Relaxed point defects in IrSiS (P21/c)

Each is one defect in a periodic cell, named by the atoms that it adds and removes. Nearby atoms may have rearranged, and its site needn't be the most stable one. Unless it was free, the lattice is the bulk crystal's, which may come from another functional.

One interstitial S atom (Ir24S25Si24, charge -2), loosely relaxed in r2SCAN+rVV10:
73
Lattice="1.4458 0 11.0417 8.042 -5.8839 -5.5203 8.042 5.8839 -5.5203" pbc="T T T"
Si 14.753 -0.82 -9.996
S 13.294 0.601 -8.982
Ir 12.985 -0.06 -6.626
Si 15.219 0.717 -6.512
S 12.198 2.254 -6.227
S 9.754 -2.319 -4.754
S 9.75 3.608 -4.743
Si 6.723 -0.835 -4.487
Si 12.481 -0.767 -4.443
Ir 8.94 0.009 -4.354
Ir 14.744 -0.007 -4.344
Ir 6.081 -2.98 -3.888
Ir 6.178 2.912 -3.914
Ir 11.898 2.964 -3.862
Si 8.306 -3.732 -3.758
Ir 11.771 -2.867 -3.777
Si 8.335 2.159 -3.741
S 5.339 0.558 -3.496
S 11.083 0.684 -3.444
S 3.76 2.457 -2.235
S 8.673 -0.727 -1.999
S 14.465 -0.686 -2.007
S 8.639 5.184 -1.982
Si 5.605 -2.236 -1.719
Si 11.433 -2.178 -1.663
Si 5.593 3.665 -1.706
Si 11.432 3.695 -1.698
Ir 7.825 -3.024 -1.587
Ir 7.915 2.877 -1.586
Ir 5.083 -0.107 -1.069
Ir 10.799 -0.034 -1.075
Ir 16.624 -0.046 -1.104
Si 7.304 0.7 -0.965
Si 13.026 0.738 -0.986
S 10 -3.642 -0.705
S 10.025 2.272 -0.676
S 4.952 2.217 -0.094
S 13.335 -2.252 0.62
S 7.519 -2.347 0.77
S 7.603 3.597 0.799
Si 4.547 -0.787 1.086
Si 10.334 -0.794 1.074
Ir 6.807 -0.057 1.221
Ir 0.882 0.002 1.18
Ir 12.565 0.024 1.177
Si 11.938 -3.661 1.636
Ir 9.664 -2.939 1.617
Si 6.178 2.136 1.72
Ir 9.746 2.979 1.663
Si 6.071 -3.744 1.773
Si 11.956 2.177 1.797
S 8.887 -5.231 2.047
S 3.049 0.662 2.055
S 8.938 0.653 2.077
S 6.426 -0.69 3.538
S 12.188 -0.613 3.572
Si 9.092 -2.197 3.813
Si 9.235 3.703 3.821
Ir 5.603 -3.003 3.939
Ir 5.643 2.905 3.878
Ir 11.464 2.944 3.96
Ir 11.201 -2.871 4.071
Ir 2.761 -0.046 4.407
Ir 8.562 -0.029 4.42
Si 4.992 0.767 4.501
Si 10.793 0.81 4.543
S 7.718 -3.652 4.81
S 7.788 2.288 4.78
S 5.331 -2.292 6.306
Si 2.313 -0.76 6.581
Ir 4.53 0.014 6.66
S 4.252 -0.592 9.084
Si 2.758 0.821 10.094

One interstitial S atom (Ir24S25Si24, charge -4), loosely relaxed in r2SCAN+rVV10:
73
Lattice="1.4458 0 11.0417 8.042 -5.8839 -5.5203 8.042 5.8839 -5.5203" pbc="T T T"
Si 14.766 -0.786 -9.988
S 13.277 0.654 -9.103
Ir 12.874 -0.031 -6.843
Si 15.074 0.695 -6.383
S 12.194 2.248 -6.272
S 9.789 -2.282 -4.749
S 9.768 3.632 -4.741
Si 12.653 -0.692 -4.589
Si 6.749 -0.803 -4.489
Ir 8.96 0.042 -4.369
Ir 14.88 0.032 -4.143
Ir 6.104 -2.949 -3.909
Ir 6.193 2.934 -3.936
Ir 11.915 2.985 -3.871
Ir 11.825 -2.812 -3.818
Si 8.322 -3.704 -3.734
Si 8.352 2.184 -3.741
S 5.359 0.59 -3.502
S 11.135 0.683 -3.498
S 3.752 2.468 -2.23
S 8.678 -0.709 -2.011
S 14.511 -0.664 -1.898
S 8.613 5.237 -1.943
Si 5.573 3.731 -1.763
Si 5.606 -2.228 -1.726
Si 11.446 -2.144 -1.704
Si 11.434 3.726 -1.716
Ir 7.798 -3.026 -1.56
Ir 7.926 2.908 -1.602
Ir 5.096 -0.087 -1.079
Ir 10.81 -0.001 -1.115
Ir 16.681 -0.024 -1.072
Si 7.316 0.731 -0.98
Si 13.037 0.774 -1.007
Si 1.348 0.847 -0.922
S 10.004 -3.614 -0.726
S 10.025 2.307 -0.692
S 5.001 2.26 -0.127
S 13.339 -2.219 0.621
S 7.532 -2.322 0.781
S 7.618 3.666 0.826
Si 10.323 -0.755 1.043
Si 4.561 -0.767 1.076
Ir 12.536 0.064 1.131
Ir 0.9 0.03 1.209
Ir 6.817 -0.019 1.209
Si 11.962 -3.633 1.623
Ir 9.695 -2.902 1.605
Si 6.193 2.188 1.714
Ir 9.758 3.017 1.657
Si 6.101 -3.742 1.801
Si 11.958 2.213 1.78
S 3.077 0.697 2.046
S 9.035 -5.2 2.095
S 8.938 0.691 2.06
S 6.422 -0.655 3.525
S 12.067 -0.587 3.505
Si 9.1 -2.162 3.802
Si 9.257 3.731 3.824
Ir 5.6 -2.959 3.944
Ir 5.647 2.935 3.89
Ir 11.474 2.967 3.953
Ir 11.198 -2.843 4.078
Ir 2.766 -0.02 4.403
Ir 8.543 -0.001 4.415
Si 4.99 0.799 4.488
Si 10.78 0.833 4.521
S 7.737 -3.618 4.792
S 7.8 2.317 4.77
S 5.351 -2.26 6.309
Si 2.348 -0.721 6.588
Ir 4.57 0.045 6.643
S 4.274 -0.567 9.092

One interstitial S atom (Ir24S25Si24, charge +3, atomic moments summing to 0.8 μB), loosely relaxed in r2SCAN+rVV10:
73
Lattice="1.4458 0 11.0417 8.042 -5.8839 -5.5203 8.042 5.8839 -5.5203" pbc="T T T"
Si 14.744 -0.773 -10.036
S 13.285 0.658 -9.03
Ir 13.008 -0.022 -6.675
Si 15.245 0.769 -6.559
S 12.197 2.27 -6.262
S 8.974 -2.27 -5.395
S 9.75 3.598 -4.79
Si 12.61 -0.76 -4.51
Si 6.593 -0.732 -4.483
Ir 8.93 -0.041 -4.37
Ir 14.812 0.036 -4.399
Ir 5.985 -2.909 -3.888
Ir 12.079 -2.936 -3.879
Ir 11.913 2.95 -3.918
Ir 6.077 2.958 -3.913
Si 8.128 -3.826 -3.794
Si 8.308 2.187 -3.784
S 10.029 -2.221 -3.636
S 5.228 0.695 -3.476
S 11.13 0.664 -3.497
S 14.509 -0.658 -2.033
S 8.654 5.228 -2.043
S 8.57 -0.579 -1.924
Si 5.558 -2.16 -1.722
Si 5.587 3.714 -1.742
Si 11.434 3.7 -1.749
Ir 7.791 -2.946 -1.622
Si 11.518 -2.163 -1.603
Ir 7.821 2.937 -1.618
Ir 4.941 -0.013 -1.125
Ir 10.806 -0.01 -1.136
Ir 16.661 -0.022 -1.15
Si 7.143 0.831 -1
Si 13.05 0.763 -1.038
S 10.014 -3.615 -0.741
S 4.102 2.318 -0.71
S 10.004 2.277 -0.743
S 7.549 -2.291 0.717
S 13.406 -2.275 0.723
S 7.593 3.63 0.715
Si 4.517 -0.788 1.022
Si 10.344 -0.757 1.025
Ir 0.9 0.024 1.12
Ir 6.762 0.013 1.134
Ir 12.58 0.025 1.125
Ir 9.706 -2.923 1.583
Ir 9.72 2.964 1.613
Si 6.106 -3.714 1.718
Si 11.966 -3.744 1.669
Si 6.25 2.168 1.737
Si 11.944 2.167 1.73
S 8.924 -5.221 2.011
S 3.104 0.635 2.01
S 8.913 0.666 2.025
S 6.434 -0.671 3.473
S 12.29 -0.674 3.475
Si 9.093 -2.18 3.673
Ir 11.503 -2.982 3.804
Si 9.257 3.714 3.776
Ir 5.622 -2.97 3.882
Ir 5.677 2.922 3.914
Ir 11.48 2.905 3.905
Ir 2.77 -0.032 4.36
Ir 8.569 -0.011 4.382
Si 5.009 0.762 4.478
Si 10.833 0.764 4.481
S 7.75 -3.624 4.754
S 7.823 2.276 4.789
S 5.31 -2.287 6.229
Si 2.306 -0.772 6.524
Ir 4.544 0.002 6.625
S 4.251 -0.695 8.988
Si 2.832 0.728 9.96

One interstitial S atom (Ir24S25Si24, charge +1, atomic moments summing to 0.8 μB), loosely relaxed in r2SCAN+rVV10:
73
Lattice="1.4458 0 11.0417 8.042 -5.8839 -5.5203 8.042 5.8839 -5.5203" pbc="T T T"
S 13.217 0.7 -9.03
Ir 13.011 0.018 -6.695
Si 15.243 0.787 -6.574
S 12.183 2.319 -6.274
S 9.723 -2.305 -4.78
S 9.65 3.552 -4.792
Si 6.671 -0.767 -4.509
Si 12.528 -0.703 -4.524
Ir 8.898 0.01 -4.382
Ir 14.76 0.06 -4.404
Ir 6.02 -2.905 -3.921
Ir 11.97 -2.864 -3.916
Ir 6.004 2.959 -3.92
Ir 11.885 2.988 -3.917
Si 8.228 -3.72 -3.797
Si 8.238 2.145 -3.798
S 5.215 0.651 -3.517
S 11.079 0.688 -3.517
S 8.674 5.27 -2.08
S 8.641 -0.662 -2.043
S 14.433 -0.642 -2.047
Si 5.6 -2.145 -1.764
Si 5.621 3.772 -1.781
Si 11.454 -2.15 -1.737
Ir 7.84 2.943 -1.655
Si 11.397 3.696 -1.723
Ir 7.826 -2.954 -1.637
Ir 5.055 0.016 -1.189
Ir 10.785 -0.02 -1.154
Ir 16.576 -0.019 -1.18
Si 7.237 0.79 -1.048
Si 13.004 0.79 -1.033
S 4.226 2.37 -0.807
S 9.99 -3.593 -0.74
S 9.979 2.269 -0.736
S 7.537 -2.253 0.72
S 13.345 -2.261 0.72
S 7.556 3.664 0.695
S 2.732 0.563 0.758
Si 4.611 -0.817 0.997
Si 10.32 -0.757 1.011
Si 16.006 -0.767 1.011
Ir 0.655 -0.025 1.097
Ir 12.539 0.048 1.129
Ir 6.808 0.063 1.112
Ir 9.688 -2.904 1.609
Ir 9.683 2.966 1.625
Si 6.078 -3.679 1.725
Si 11.919 -3.686 1.722
Si 6.185 2.239 1.714
Si 11.914 2.191 1.735
S 8.865 -5.2 2.023
S 8.915 0.67 2.035
S 3.753 0.731 2.559
S 6.462 -0.661 3.508
S 12.263 -0.655 3.494
Si 9.226 -2.171 3.778
Si 9.21 3.713 3.776
Ir 5.602 -2.946 3.892
Ir 11.456 -2.947 3.891
Ir 11.444 2.923 3.902
Ir 5.662 2.961 3.901
Ir 2.719 -0.035 4.445
Ir 8.607 -0.027 4.378
Si 10.833 0.766 4.497
Si 5.097 0.787 4.556
S 7.761 -3.596 4.765
S 7.801 2.276 4.783
S 5.3 -2.263 6.246
Si 2.253 -0.775 6.579
Ir 4.509 0.04 6.658
S 4.178 -0.662 8.984
Si 2.694 0.781 9.879

One interstitial S atom (Ir24S25Si24, charge -1, atomic moments summing to 0.8 μB), relaxed in r2SCAN+rVV10:
73
Lattice="1.4458 0 11.0417 8.042 -5.8839 -5.5203 8.042 5.8839 -5.5203" pbc="T T T"
Si 14.761 -0.814 -9.999
S 13.297 0.605 -8.986
Ir 12.994 -0.049 -6.627
Si 15.228 0.723 -6.512
S 12.197 2.252 -6.228
S 9.765 -2.32 -4.777
S 9.755 3.608 -4.748
Si 6.722 -0.832 -4.484
Si 12.494 -0.767 -4.447
Ir 8.945 0.007 -4.361
Ir 14.749 -0.004 -4.344
Ir 6.084 -2.98 -3.89
Ir 6.187 2.916 -3.916
Ir 11.898 2.957 -3.865
Si 8.311 -3.73 -3.764
Ir 11.813 -2.887 -3.792
Si 8.346 2.158 -3.747
S 5.337 0.561 -3.492
S 11.087 0.673 -3.447
S 3.808 2.5 -2.152
S 8.675 -0.728 -2.007
S 14.461 -0.688 -1.999
S 8.645 5.186 -1.988
Si 5.606 -2.243 -1.723
Si 11.42 -2.18 -1.665
Si 5.645 3.706 -1.716
Si 11.432 3.692 -1.699
Ir 7.835 -3.018 -1.592
Ir 7.922 2.878 -1.591
Ir 5.084 -0.113 -1.075
Ir 10.8 -0.035 -1.079
Ir 16.625 -0.044 -1.109
Si 7.305 0.699 -0.975
Si 13.027 0.739 -0.982
S 9.993 -3.637 -0.693
S 10.026 2.267 -0.675
S 4.904 2.194 -0.149
S 13.332 -2.267 0.682
S 7.517 -2.332 0.769
S 7.583 3.594 0.796
Si 4.542 -0.797 1.082
Si 10.33 -0.788 1.073
Ir 0.894 0.011 1.169
Ir 6.796 -0.048 1.211
Ir 12.561 0.023 1.183
Ir 9.659 -2.936 1.628
Si 11.906 -3.7 1.669
Ir 9.732 2.971 1.663
Si 6.072 -3.742 1.774
Si 6.168 2.14 1.752
Si 11.949 2.178 1.794
S 8.88 -5.235 2.049
S 3.057 0.652 2.057
S 8.928 0.655 2.076
S 6.419 -0.689 3.535
S 12.186 -0.591 3.561
Si 9.069 -2.19 3.824
Si 9.23 3.703 3.819
Ir 5.603 -3.002 3.941
Ir 5.627 2.9 3.902
Ir 11.211 -2.87 3.993
Ir 11.457 2.946 3.959
Ir 2.76 -0.046 4.413
Ir 8.553 -0.025 4.422
Si 4.989 0.756 4.516
Si 10.785 0.815 4.54
S 7.72 -3.654 4.813
S 7.775 2.286 4.789
S 5.331 -2.293 6.307
Si 2.306 -0.769 6.584
Ir 4.528 0.007 6.68
S 4.255 -0.599 9.085
Si 2.757 0.815 10.07

Ir in place of one Si atom (Ir25S24Si23, charge +1), loosely relaxed in r2SCAN+rVV10:
72
Lattice="1.4458 0 11.0417 8.042 -5.8839 -5.5203 8.042 5.8839 -5.5203" pbc="T T T"
Si 14.734 -0.762 -9.995
S 13.28 0.663 -8.991
Ir 15.507 0.619 -6.664
Ir 13.08 -0.014 -6.646
S 12.233 2.301 -6.249
S 9.748 -2.267 -4.776
S 9.749 3.61 -4.787
Si 6.696 -0.759 -4.493
Si 12.522 -0.76 -4.464
Ir 8.935 0.03 -4.377
Ir 14.758 0.027 -4.358
Ir 6.069 -2.906 -3.891
Ir 11.912 -2.91 -3.894
Ir 6.071 2.968 -3.89
Ir 11.913 2.977 -3.894
Si 8.299 -3.678 -3.789
Si 8.302 2.172 -3.79
S 5.259 0.672 -3.49
S 11.097 0.677 -3.488
S 8.783 5.087 -2.095
S 8.636 -0.66 -2.012
S 14.478 -0.661 -2.022
Si 11.454 -2.178 -1.722
Si 5.613 -2.15 -1.731
Si 5.628 3.703 -1.731
Si 11.468 3.688 -1.715
Ir 7.882 -2.873 -1.627
Ir 7.866 2.888 -1.615
Ir 4.976 -0.01 -1.129
Ir 10.816 -0.035 -1.122
Ir 16.65 -0.025 -1.125
Si 7.208 0.749 -1.001
Si 13.045 0.772 -1.002
S 10.009 -3.595 -0.708
S 4.176 2.294 -0.729
S 10.024 2.257 -0.71
S 7.544 -2.259 0.761
S 13.39 -2.27 0.754
S 7.552 3.586 0.763
Si 4.502 -0.756 1.035
Si 10.353 -0.771 1.047
Ir 0.89 0.035 1.149
Ir 6.734 0.029 1.164
Ir 12.586 0.026 1.161
Ir 9.709 -2.919 1.642
Ir 9.717 2.959 1.639
Si 6.104 -3.689 1.738
Si 11.947 -3.7 1.759
Si 6.103 2.174 1.755
Si 11.953 2.178 1.755
S 3.06 0.681 2.028
S 8.91 0.663 2.038
S 8.896 -5.226 2.052
S 6.449 -0.666 3.517
S 12.307 -0.663 3.544
Si 9.251 -2.173 3.804
Si 9.25 3.708 3.8
Ir 5.645 -2.966 3.915
Ir 11.486 -2.96 3.922
Ir 5.638 2.917 3.916
Ir 11.488 2.923 3.92
Ir 2.779 -0.049 4.395
Ir 8.618 -0.026 4.391
Si 5.017 0.767 4.523
Si 10.851 0.775 4.51
S 7.807 -3.608 4.8
S 7.812 2.276 4.794
S 5.338 -2.268 6.274
Si 2.304 -0.776 6.565
Ir 4.534 0.036 6.683
S 4.244 -0.656 9.041
Si 2.797 0.774 10.016

Ir in place of one Si atom (Ir25S24Si23, charge +3), loosely relaxed in r2SCAN+rVV10:
72
Lattice="1.4458 0 11.0417 8.042 -5.8839 -5.5203 8.042 5.8839 -5.5203" pbc="T T T"
Si 14.731 -0.763 -10
S 13.276 0.662 -8.999
Ir 13.104 0.02 -6.655
Ir 15.52 0.622 -6.663
S 12.221 2.294 -6.246
S 9.749 -2.266 -4.767
S 9.748 3.607 -4.781
Si 6.694 -0.756 -4.487
Si 12.526 -0.753 -4.464
Ir 8.937 0.022 -4.371
Ir 14.771 0.034 -4.377
Ir 6.071 -2.905 -3.884
Ir 11.911 -2.904 -3.898
Ir 6.069 2.969 -3.89
Ir 11.905 2.973 -3.891
Si 8.301 -3.684 -3.813
Si 8.299 2.167 -3.797
S 5.25 0.667 -3.491
S 11.097 0.675 -3.484
S 8.78 5.062 -2.096
S 8.631 -0.67 -2.003
S 14.482 -0.659 -2.035
Si 11.462 -2.168 -1.726
Si 5.592 -2.147 -1.73
Si 5.622 3.697 -1.728
Si 11.467 3.695 -1.713
Ir 7.858 -2.908 -1.621
Ir 7.867 2.885 -1.613
Ir 4.967 -0.009 -1.129
Ir 10.816 -0.03 -1.121
Ir 16.649 -0.021 -1.124
Si 7.204 0.741 -1.003
Si 13.045 0.77 -1.005
S 10.026 -3.585 -0.714
S 4.174 2.293 -0.736
S 10.022 2.263 -0.711
S 7.542 -2.261 0.765
S 13.393 -2.28 0.76
S 7.556 3.577 0.77
Si 4.499 -0.758 1.039
Si 10.348 -0.762 1.051
Ir 0.896 0.032 1.15
Ir 6.733 0.025 1.163
Ir 12.589 0.021 1.158
Ir 9.706 -2.914 1.635
Ir 9.714 2.968 1.64
Si 6.099 -3.681 1.747
Si 6.098 2.175 1.749
Si 11.945 -3.7 1.756
Si 11.953 2.177 1.757
S 3.062 0.686 2.03
S 8.906 0.667 2.043
S 8.896 -5.218 2.052
S 6.452 -0.666 3.515
S 12.323 -0.663 3.547
Si 9.256 -2.174 3.804
Si 9.253 3.708 3.805
Ir 5.649 -2.966 3.919
Ir 11.494 -2.964 3.924
Ir 5.645 2.92 3.911
Ir 11.495 2.92 3.922
Ir 2.774 -0.026 4.396
Ir 8.622 -0.021 4.393
Si 5.027 0.764 4.518
Si 10.855 0.769 4.517
S 7.804 -3.597 4.804
S 7.809 2.284 4.795
S 5.351 -2.28 6.282
Si 2.292 -0.766 6.571
Ir 4.533 0.027 6.672
S 4.24 -0.661 9.039
Si 2.798 0.768 10.016

Ir in place of one Si atom (Ir25S24Si23, charge -1), loosely relaxed in r2SCAN+rVV10:
72
Lattice="1.4458 0 11.0417 8.042 -5.8839 -5.5203 8.042 5.8839 -5.5203" pbc="T T T"
Si 14.731 -0.758 -10.007
S 13.273 0.682 -9.107
Ir 12.835 -0.065 -6.826
Ir 15.269 0.587 -6.561
S 12.186 2.257 -6.282
S 9.745 -2.259 -4.785
S 9.734 3.613 -4.774
Si 12.649 -0.73 -4.607
Si 6.698 -0.759 -4.496
Ir 8.928 0.04 -4.394
Ir 14.826 -0.008 -4.149
Ir 6.064 -2.907 -3.916
Ir 11.925 -2.897 -3.931
Ir 6.069 2.96 -3.915
Ir 11.904 2.954 -3.91
Si 8.294 -3.684 -3.779
Si 8.294 2.178 -3.778
S 11.113 0.64 -3.533
S 5.263 0.67 -3.495
S 8.609 -0.672 -2.021
S 8.67 5.192 -2.029
S 14.498 -0.66 -1.939
Si 11.444 -2.164 -1.767
Si 5.546 3.709 -1.778
Si 5.583 -2.181 -1.745
Si 11.436 3.701 -1.743
Ir 7.826 -2.911 -1.615
Ir 7.81 2.915 -1.607
Ir 10.8 -0.025 -1.166
Ir 4.953 -0.033 -1.135
Ir 16.674 -0.032 -1.115
Si 7.181 0.758 -1.015
Si 13.023 0.782 -1.025
S 10.005 -3.591 -0.742
S 4.142 2.27 -0.749
S 9.988 2.273 -0.746
S 13.372 -2.263 0.743
S 7.521 -2.29 0.773
S 7.538 3.602 0.791
Si 4.484 -0.776 1.026
Si 10.317 -0.76 1.003
Ir 6.71 0.026 1.148
Ir 12.534 0.039 1.112
Ir 0.885 0.037 1.153
Ir 9.718 -2.912 1.611
Ir 9.706 2.969 1.62
Si 11.942 -3.701 1.735
Si 6.088 2.178 1.745
Si 11.931 2.185 1.736
Si 6.096 -3.742 1.778
S 3.047 0.668 2.023
S 8.886 0.67 2.013
S 9.004 -5.211 2.052
S 6.425 -0.661 3.499
S 12.177 -0.663 3.46
Si 9.231 -2.174 3.776
Si 9.244 3.708 3.789
Ir 5.612 -2.95 3.918
Ir 11.458 -2.961 3.904
Ir 5.627 2.924 3.91
Ir 11.469 2.922 3.907
Ir 2.772 -0.039 4.38
Ir 8.585 -0.028 4.381
Si 4.995 0.775 4.497
Si 10.813 0.776 4.489
S 7.805 -3.606 4.771
S 7.796 2.276 4.775
S 5.336 -2.264 6.269
Si 2.319 -0.762 6.557
Ir 4.549 0.035 6.657
S 4.237 -0.664 9.022
Si 2.806 0.769 10.021

Ir in place of one Si atom (Ir25S24Si23, charge -3), loosely relaxed in r2SCAN+rVV10:
72
Lattice="1.4458 0 11.0417 8.042 -5.8839 -5.5203 8.042 5.8839 -5.5203" pbc="T T T"
Si 14.74 -0.75 -9.999
S 13.277 0.683 -9.097
Ir 12.811 -0.055 -6.815
Ir 15.249 0.575 -6.549
S 12.179 2.255 -6.291
S 9.747 -2.253 -4.779
S 9.73 3.615 -4.776
Si 12.647 -0.718 -4.6
Si 6.715 -0.753 -4.504
Ir 8.944 0.053 -4.378
Ir 14.806 -0.004 -4.114
Ir 6.067 -2.904 -3.924
Ir 11.931 -2.893 -3.938
Ir 6.068 2.973 -3.921
Ir 11.905 2.957 -3.917
Si 8.3 -3.689 -3.776
Si 8.294 2.183 -3.772
S 11.117 0.644 -3.534
S 5.29 0.666 -3.498
S 8.604 -0.683 -2.004
S 8.684 5.184 -2.03
S 14.497 -0.667 -1.913
Si 11.434 -2.176 -1.77
Si 5.573 3.728 -1.774
Si 11.421 3.693 -1.759
Si 5.593 -2.191 -1.741
Ir 7.823 -2.92 -1.639
Ir 7.824 2.905 -1.62
Ir 10.795 -0.032 -1.164
Ir 4.962 -0.04 -1.134
Ir 16.676 -0.038 -1.114
Si 7.184 0.764 -1.014
Si 13.021 0.777 -1.021
S 9.994 -3.603 -0.754
S 4.153 2.282 -0.765
S 9.989 2.267 -0.761
S 13.368 -2.263 0.746
S 7.529 -2.294 0.782
S 7.531 3.627 0.823
Si 4.486 -0.773 1.023
Si 10.312 -0.76 1.005
Ir 0.892 0.042 1.146
Ir 12.525 0.04 1.118
Ir 6.713 0.029 1.152
Ir 9.712 -2.909 1.619
Ir 9.706 2.982 1.619
Si 11.933 -3.702 1.732
Si 6.092 2.184 1.748
Si 11.926 2.189 1.735
Si 6.091 -3.745 1.766
S 9.017 -5.216 2.047
S 3.06 0.678 1.989
S 8.887 0.678 2.004
S 6.407 -0.657 3.504
S 12.163 -0.665 3.455
Si 9.228 -2.176 3.772
Si 9.247 3.705 3.785
Ir 5.601 -2.954 3.916
Ir 11.457 -2.96 3.897
Ir 5.615 2.914 3.918
Ir 11.473 2.915 3.906
Ir 2.754 -0.065 4.359
Ir 8.582 -0.034 4.361
Si 4.97 0.76 4.504
Si 10.807 0.767 4.494
S 7.804 -3.609 4.768
S 7.794 2.272 4.772
S 5.336 -2.266 6.272
Si 2.343 -0.753 6.54
Ir 4.571 0.053 6.689
S 4.243 -0.664 9.037
Si 2.809 0.774 10.021

Ir in place of one Si atom (Ir25S24Si23, charge +2, atomic moments summing to 0.9 μB), loosely relaxed in r2SCAN+rVV10:
72
Lattice="1.4458 0 11.0417 8.042 -5.8839 -5.5203 8.042 5.8839 -5.5203" pbc="T T T"
Si 14.731 -0.767 -10.002
S 13.279 0.664 -9.001
Ir 13.104 0.011 -6.654
Ir 15.524 0.623 -6.66
S 12.224 2.296 -6.244
S 9.75 -2.266 -4.773
S 9.747 3.608 -4.786
Si 6.693 -0.756 -4.492
Si 12.526 -0.756 -4.464
Ir 8.936 0.024 -4.373
Ir 14.768 0.036 -4.368
Ir 6.07 -2.906 -3.887
Ir 11.915 -2.907 -3.897
Ir 6.068 2.966 -3.893
Ir 11.91 2.975 -3.892
Si 8.301 -3.678 -3.806
Si 8.299 2.167 -3.792
S 5.251 0.671 -3.491
S 11.096 0.675 -3.486
S 8.783 5.064 -2.099
S 8.632 -0.672 -2.006
S 14.481 -0.659 -2.03
Si 11.461 -2.171 -1.728
Si 5.594 -2.147 -1.734
Si 5.625 3.697 -1.735
Si 11.467 3.692 -1.713
Ir 7.857 -2.909 -1.616
Ir 7.866 2.883 -1.613
Ir 4.969 -0.009 -1.129
Ir 10.818 -0.035 -1.122
Ir 16.648 -0.023 -1.125
Si 7.205 0.741 -1
Si 13.044 0.774 -1.003
S 10.027 -3.588 -0.708
S 4.175 2.295 -0.729
S 10.025 2.257 -0.709
S 7.542 -2.26 0.765
S 13.39 -2.272 0.753
S 7.553 3.581 0.766
Si 4.5 -0.758 1.037
Si 10.352 -0.766 1.051
Ir 0.892 0.036 1.149
Ir 6.733 0.029 1.165
Ir 12.587 0.025 1.16
Ir 9.707 -2.916 1.639
Ir 9.716 2.961 1.638
Si 6.102 -3.681 1.749
Si 11.947 -3.698 1.758
Si 6.103 2.174 1.756
Si 11.953 2.176 1.757
S 3.061 0.685 2.029
S 8.908 0.665 2.041
S 8.896 -5.222 2.052
S 6.451 -0.665 3.517
S 12.322 -0.661 3.548
Si 9.253 -2.171 3.803
Si 9.249 3.707 3.801
Ir 5.646 -2.963 3.922
Ir 11.49 -2.958 3.923
Ir 5.641 2.92 3.913
Ir 11.49 2.923 3.921
Ir 2.775 -0.035 4.394
Ir 8.622 -0.024 4.393
Si 5.023 0.767 4.519
Si 10.853 0.774 4.514
S 7.807 -3.604 4.802
S 7.811 2.277 4.795
S 5.343 -2.27 6.278
Si 2.298 -0.775 6.57
Ir 4.529 0.034 6.675
S 4.24 -0.657 9.039
Si 2.796 0.774 10.014

Ir in place of one Si atom (Ir25S24Si23, charge -2, atomic moments summing to 0.8 μB), loosely relaxed in r2SCAN+rVV10:
72
Lattice="1.4458 0 11.0417 8.042 -5.8839 -5.5203 8.042 5.8839 -5.5203" pbc="T T T"
Si 14.74 -0.75 -9.999
S 13.273 0.682 -9.098
Ir 12.814 -0.054 -6.813
Ir 15.257 0.572 -6.551
S 12.18 2.258 -6.286
S 9.745 -2.259 -4.783
S 9.734 3.614 -4.78
Si 12.642 -0.723 -4.6
Si 6.704 -0.759 -4.497
Ir 8.932 0.043 -4.392
Ir 14.804 -0.007 -4.12
Ir 6.066 -2.907 -3.92
Ir 11.927 -2.895 -3.932
Ir 6.072 2.968 -3.913
Ir 11.902 2.956 -3.915
Si 8.297 -3.692 -3.774
Si 8.296 2.181 -3.777
S 11.108 0.644 -3.531
S 5.275 0.671 -3.495
S 8.605 -0.678 -2.016
S 8.694 5.184 -2.038
S 14.499 -0.666 -1.918
Si 11.439 -2.17 -1.766
Si 5.56 3.728 -1.772
Si 11.428 3.697 -1.752
Si 5.589 -2.187 -1.743
Ir 7.823 -2.914 -1.625
Ir 7.818 2.912 -1.616
Ir 10.797 -0.026 -1.165
Ir 4.958 -0.036 -1.136
Ir 16.677 -0.033 -1.112
Si 7.183 0.764 -1.017
Si 13.023 0.78 -1.025
S 4.149 2.277 -0.756
S 10.002 -3.599 -0.746
S 9.987 2.271 -0.749
S 13.371 -2.263 0.746
S 7.525 -2.295 0.771
S 7.53 3.617 0.8
Si 4.486 -0.775 1.023
Si 10.314 -0.761 1.003
Ir 0.895 0.037 1.144
Ir 6.713 0.026 1.147
Ir 12.529 0.039 1.113
Ir 9.717 -2.913 1.612
Ir 9.705 2.974 1.618
Si 11.939 -3.702 1.733
Si 6.09 2.181 1.744
Si 11.929 2.187 1.734
Si 6.09 -3.745 1.767
S 9.006 -5.215 2.05
S 3.058 0.673 2.009
S 8.886 0.673 2.01
S 6.42 -0.661 3.499
S 12.167 -0.664 3.455
Si 9.229 -2.175 3.774
Si 9.245 3.709 3.787
Ir 5.606 -2.951 3.914
Ir 11.456 -2.959 3.9
Ir 5.623 2.919 3.914
Ir 11.469 2.92 3.904
Ir 2.775 -0.052 4.375
Ir 8.583 -0.03 4.377
Si 4.988 0.768 4.5
Si 10.812 0.772 4.487
S 7.804 -3.607 4.769
S 7.795 2.276 4.777
S 5.336 -2.266 6.268
Si 2.328 -0.757 6.549
Ir 4.561 0.042 6.671
S 4.241 -0.664 9.027
Si 2.809 0.773 10.019
